Relaxed surfaces of C2Sc3NHZrF (R3m)

Miller indices refer to the conventional cell with roughly a = 3.3 Å, c = 33.6 Å. A slab's termination, or an adsorbate's site, needn't be the most stable one. Unless it was free, the lattice is the bulk crystal's, which may come from another functional.

A (0001) slab (2 C, 1 F, 1 H, 1 N, 3 Sc and 1 Zr atoms), relaxed in r2SCAN with the first 3 atoms held:
9
Lattice="3.2965 0 0 -1.6482 2.8548 0 0 0 24.8217" pbc="T T F"
Zr 0 0 11.349
C 0 1.903 12.674
Sc 1.648 0.952 13.993
F 0 0 7.578
Sc 0 1.903 8.697
C 1.648 0.952 9.951
N 0 0 15.482
Sc 0 1.903 16.52
H 1.648 0.952 17.571

A (10-17) slab (10 C, 5 F, 5 H, 5 N, 15 Sc and 5 Zr atoms), relaxed in r2SCAN with the first 14 atoms held:
45
Lattice="3.2965 0 0 -1.6482 13.1346 0 0 0 26.4218" pbc="T T F"
Sc 1.648 4.736 11.122
H 0 5.9 11.54
F 0 8.157 12.421
Sc 1.648 9.689 12.624
C 0 11.199 12.839
Zr 1.648 12.923 12.929
C 1.648 1.412 13.078
Sc 0 3.031 13.229
N 1.648 4.742 13.326
Sc 0 6.184 13.582
H 1.648 7.348 14.001
F 1.648 9.605 14.881
Sc 0 11.137 15.084
C 1.648 12.647 15.3
F 0 5.188 7.354
Sc 1.648 6.698 7.85
C 0 8.178 7.969
Zr 1.648 9.967 8.087
C 0 11.55 8.198
Sc 0 0.135 8.378
N 1.648 1.845 8.527
Sc 0 3.258 8.662
H 1.648 4.524 9.056
F 1.648 6.703 9.991
Sc 0 8.227 10.19
C 1.648 9.728 10.351
Zr 0 11.476 10.472
C 1.648 13.082 10.618
Sc 1.648 1.587 10.769
N 0 3.312 10.855
Zr 1.648 1.239 15.389
C 0 2.88 15.544
Sc 1.648 4.47 15.657
N 0 6.222 15.768
Sc 1.648 7.649 15.988
H 0 8.857 16.463
F 0 11.065 17.455
Sc 1.648 12.677 17.558
C 1.648 1.054 17.695
Zr 0 2.728 17.796
C 1.648 4.363 17.917
Sc 0 5.912 18.001
N 1.648 7.646 18.121
Sc 0 9.035 18.417
H 1.648 10.002 19.305

A (1 0 -1 10) slab (10 C, 5 F, 5 H, 5 N, 15 Sc and 5 Zr atoms), relaxed in r2SCAN with the first 12 atoms held:
45
Lattice="3.2965 0 0 0 14.7885 0 0 0 24.4655" pbc="T T F"
F 1.648 2.836 10.41
Sc 1.648 1.083 11.883
N 0 14.408 11.871
H 0 2.301 12.102
Sc 1.648 12.704 12.059
C 0 11.083 12.18
Zr 1.648 9.457 12.303
Sc 1.648 6.217 12.54
C 0 7.742 12.501
F 0 4.673 12.595
N 1.648 1.456 14.056
Sc 0 2.92 14.068
H 0 13.394 7.442
Sc 1.648 12.043 7.613
N 0 10.676 7.656
Sc 1.648 9.003 7.78
C 0 7.33 7.885
Zr 1.648 5.764 8.027
F 0 1.071 8.183
C 0 4.025 8.19
Sc 1.648 2.563 8.302
N 1.648 12.604 9.647
Sc 0 14.072 9.629
H 1.648 0.494 9.898
Sc 0 10.845 9.914
C 1.648 9.229 10.018
Zr 0 7.619 10.143
C 1.648 5.884 10.308
Sc 0 4.386 10.384
Sc 0 14.537 14.22
H 1.648 4.173 14.31
C 1.648 12.94 14.359
Zr 0 11.321 14.482
C 1.648 9.594 14.689
Sc 0 8.098 14.79
F 1.648 6.489 14.925
N 0 3.24 16.145
Sc 1.648 4.668 16.227
Sc 1.648 1.532 16.312
C 0 0.006 16.47
Zr 1.648 13.158 16.621
C 0 11.543 16.777
Sc 1.648 9.981 16.874
H 0 5.676 16.981
F 0 8.548 17.005
